Relaxed surfaces of HfNb2C2 (R-3m)

Miller indices refer to the conventional cell with roughly a = 3.2 Å, c = 22.7 Å. A slab's termination, or an adsorbate's site, needn't be the most stable one. Unless it was free, the lattice is the bulk crystal's, which may come from another functional.

A (01-15) slab (8 C, 4 Hf and 8 Nb atoms), relaxed in RPBE:
20
Lattice="3.2145 0 0 1.6073 8.9672 0 0 0 22.6449" pbc="T T F"
C 3.211 4.932 7.609
C 3.213 1.536 7.734
Nb 1.604 6.327 7.702
Hf 1.605 3.236 7.791
Nb 1.606 0.126 8.07
Nb 3.21 4.94 9.93
C 1.605 3.447 10.046
C 1.607 0.096 10.197
Hf 3.213 1.79 10.156
Nb 1.61 7.544 10.381
Nb 1.605 3.513 12.264
C 3.214 1.994 12.448
Hf 1.608 0.3 12.488
C 1.609 7.61 12.598
Nb 3.219 6.117 12.715
Nb 3.215 1.964 14.575
C 1.609 0.554 14.91
Nb 1.611 4.73 14.943
Hf 1.61 7.821 14.854
C 3.218 6.125 15.036

A (01-15) slab with H added as an adsorbate (16 C, 1 H, 8 Hf and 16 Nb atoms), relaxed in RPBE with the first 20 atoms held:
41
Lattice="6.429 0 0 1.6073 8.9672 0 0 0 22.6449" pbc="T T F"
C 3.211 4.932 6.359
C 6.426 4.932 6.359
C 3.213 1.536 6.484
C 6.428 1.536 6.484
Hf 1.605 3.236 6.541
Hf 4.819 3.236 6.541
Nb 1.604 6.327 6.452
Nb 4.818 6.327 6.452
Nb 1.606 0.126 6.82
Nb 4.821 0.126 6.82
Nb 3.21 4.94 8.68
Nb 6.425 4.94 8.68
C 1.605 3.447 8.796
C 4.82 3.447 8.796
C 1.607 0.096 8.947
C 4.822 0.096 8.947
Hf 3.213 1.79 8.906
Hf 6.428 1.79 8.906
Nb 1.61 7.544 9.131
Nb 4.824 7.544 9.131
Nb 1.602 3.515 11.016
Nb 4.818 3.515 11.015
Hf 1.609 0.303 11.235
Hf 4.821 0.303 11.235
C 3.214 1.994 11.199
C 6.428 1.991 11.205
C 1.607 7.611 11.345
C 4.822 7.611 11.346
Nb 3.218 6.119 11.468
Nb 6.433 6.118 11.46
Nb 3.215 1.964 13.323
Nb 6.429 1.963 13.34
C 1.606 0.56 13.644
C 4.822 0.558 13.647
Hf 1.61 7.818 13.595
Hf 4.82 7.819 13.595
Nb 1.602 4.739 13.703
Nb 4.823 4.739 13.704
C 3.214 6.137 13.774
C 6.428 6.153 13.774
H 6.43 3.611 14.444
